Relaxed surfaces of Ba2Zr3S8 (C2/m)

Miller indices refer to the conventional cell with roughly a = 12.6 Å, b = 3.8 Å, c = 15.0 Å, beta = 109.1°. A slab's termination, or an adsorbate's site, needn't be the most stable one. Unless it was free, the lattice is the bulk crystal's, which may come from another functional.

A (201) slab (6 Ba, 24 S and 9 Zr atoms), relaxed in r2SCAN+rVV10 with the first 13 atoms held:
39
Lattice="3.8274 0 0 1.9137 17.894 0 0 0 29.591" pbc="T T F"
S 1.914 8.094 12.822
S 3.827 0.403 12.951
Zr 3.827 6.598 13.816
S 3.827 11.123 13.801
S 1.914 14.132 14.712
Ba 3.827 16.61 14.71
Zr 1.914 9.703 14.796
Ba 3.827 2.796 14.881
S 1.914 5.274 14.879
S 3.827 8.283 15.79
Zr 3.827 12.808 15.775
S 1.914 1.109 16.64
S 1.914 11.311 16.769
S 3.827 12.24 7.827
S 1.914 4.516 8.231
S 1.914 15.242 8.794
Zr 1.914 10.95 8.997
S 3.827 9.293 9.36
Ba 3.827 2.91 9.632
S 1.914 0.265 9.728
Zr 3.827 13.94 9.786
Ba 1.914 6.77 9.984
S 1.914 12.396 10.894
Zr 1.914 16.974 10.861
S 3.827 5.132 11.829
S 3.827 15.376 11.82
S 3.827 4.03 17.771
S 3.827 14.274 17.762
Zr 1.914 2.431 18.73
S 1.914 7.009 18.697
Ba 1.914 12.636 19.607
Zr 3.827 5.466 19.805
S 3.827 1.247 19.863
Ba 3.827 16.496 19.959
S 3.827 10.113 20.231
Zr 1.914 8.456 20.594
S 1.914 4.164 20.797
S 1.914 14.89 21.36
S 3.827 7.166 21.764

A (100) slab (12 Ba, 48 S and 18 Zr atoms), relaxed in r2SCAN+rVV10 with the first 30 atoms held:
78
Lattice="11.4823 0 0 0 14.65 0 0 0 29.0339" pbc="T T F"
S 0 12.42 12.83
S 3.827 12.42 12.83
S 7.655 12.42 12.83
S 1.914 0.863 12.898
S 5.741 0.863 12.898
S 9.569 0.863 12.898
S 1.914 9.239 12.925
S 5.741 9.239 12.925
S 9.569 9.239 12.925
S 0 6.098 13.078
S 3.827 6.098 13.078
S 7.655 6.098 13.078
Ba 1.914 3.765 13.912
Ba 5.741 3.765 13.912
Ba 9.569 3.765 13.912
Ba 0 14.515 15.122
Ba 3.827 14.515 15.122
Ba 7.655 14.515 15.122
S 1.914 12.182 15.956
S 5.741 12.182 15.956
S 9.569 12.182 15.956
S 0 2.767 16.136
S 3.827 2.767 16.136
S 7.655 2.767 16.136
S 0 9.042 16.109
S 3.827 9.042 16.109
S 7.655 9.042 16.109
S 1.914 5.86 16.204
S 5.741 5.86 16.204
S 9.569 5.86 16.204
Ba 7.66 5.771 8.331
S 0.011 14.205 9.828
S 3.817 14.206 9.829
S 7.655 14.459 9.965
S 1.914 11.182 10.071
S 5.753 11.2 10.08
S 9.557 11.2 10.08
S 0.017 7.996 10.168
S 3.811 7.996 10.168
S 7.656 8.048 10.154
S 5.777 4.862 10.274
S 9.538 4.859 10.279
Ba 4.139 2.384 10.597
Ba 11.179 2.382 10.598
S 1.917 4.484 10.662
Zr 1.914 13.414 11.319
Zr 5.786 13.47 11.267
Zr 9.524 13.469 11.267
Zr 1.914 6.862 11.495
Zr 0.019 10.198 11.541
Zr 3.808 10.199 11.542
Zr 7.655 10.246 11.543
Zr 5.697 6.956 11.659
Zr 9.613 6.956 11.66
Zr 3.872 11.325 17.375
Zr 11.438 11.325 17.374
Zr 1.914 8.034 17.491
Zr 5.76 8.082 17.492
Zr 9.549 8.082 17.492
Zr 7.655 11.419 17.538
Zr 7.655 4.867 17.715
Zr 0.045 4.811 17.767
Zr 3.783 4.811 17.767
Ba 5.43 1.247 18.437
Ba 9.872 1.248 18.436
S 7.651 13.796 18.372
S 0.03 13.421 18.755
S 3.792 13.419 18.759
S 1.912 10.233 18.879
S 5.758 10.284 18.866
S 9.551 10.285 18.865
S 0.011 7.081 18.954
S 3.816 7.08 18.954
S 7.654 7.098 18.963
S 1.914 3.822 19.069
S 5.752 4.074 19.205
S 9.557 4.076 19.205
Ba 1.909 12.509 20.703
